Relaxed structures: Fm-3m NbC(100) on Pm-3m LaAlO3(110)

6 cells of NbC(100) on 3 of LaAlO3(110), with [011] along [1-11]; the film is strained by +3.3% and −2.6% in the plane and +0.1% along its normal. The learned potential PET-MAD placed the film on the substrate, for up to three pairs of terminations. DFT then relaxed up to 6 Å on each side of the interface, with the rest of the substrate held and the rest of the film rigid, and the same atoms of each slab alone.

The strained slab of Fm-3m NbC(100) alone (36 C and 36 Nb atoms), relaxed in r2SCAN+rVV10:
72
Lattice="3.7748 5.3384 0 -7.5497 5.3384 0 0 0 25.6" pbc="T T F"
C -1.777 2.123 7.181
C -4.293 3.902 7.18
C 0.11 4.792 7.181
C -6.81 5.682 7.181
C -2.406 6.571 7.18
C -4.923 8.351 7.18
Nb 0.425 2.567 7.36
Nb -2.092 4.347 7.36
Nb 2.312 5.236 7.36
Nb -4.608 6.126 7.36
Nb -0.204 7.016 7.36
Nb -2.721 8.796 7.36
C 0.425 2.567 9.424
C -2.091 4.347 9.424
C 2.313 5.237 9.424
C -4.608 6.126 9.424
C -0.204 7.016 9.424
C -2.72 8.796 9.424
Nb -1.776 2.122 9.501
Nb -4.293 3.901 9.501
Nb 0.111 4.791 9.501
Nb -6.809 5.681 9.501
Nb -2.405 6.571 9.501
Nb -4.922 8.35 9.501
C -1.773 2.121 11.714
Nb 0.429 2.565 11.658
C -4.29 3.9 11.714
Nb -2.088 4.344 11.658
C 0.114 4.79 11.714
Nb 2.316 5.234 11.658
C -6.806 5.68 11.714
Nb -4.604 6.124 11.658
C -2.402 6.569 11.714
Nb -0.2 7.013 11.658
C -4.919 8.349 11.714
Nb -2.717 8.793 11.658
Nb -1.776 2.123 13.923
C 0.425 2.567 13.923
Nb -4.293 3.902 13.923
C -2.091 4.347 13.923
Nb 0.111 4.792 13.923
C 2.313 5.237 13.923
Nb -6.81 5.681 13.923
C -4.608 6.126 13.923
Nb -2.406 6.571 13.923
C -0.204 7.016 13.923
Nb -4.922 8.351 13.923
C -2.72 8.796 13.923
Nb 0.426 2.569 16.12
Nb -2.091 4.348 16.12
Nb 2.313 5.238 16.12
Nb -4.607 6.128 16.12
Nb -0.203 7.017 16.12
Nb -2.72 8.797 16.12
C -1.777 2.123 16.177
C -4.293 3.902 16.177
C 0.111 4.792 16.177
C -6.81 5.681 16.177
C -2.406 6.571 16.177
C -4.922 8.351 16.177
Nb -1.777 2.124 18.239
Nb -4.294 3.904 18.239
Nb 0.11 4.793 18.239
Nb -6.81 5.683 18.239
Nb -2.406 6.573 18.239
Nb -4.923 8.352 18.239
C 0.425 2.567 18.448
C -2.091 4.346 18.448
C 2.313 5.236 18.448
C -4.608 6.125 18.448
C -0.204 7.015 18.448
C -2.72 8.795 18.448
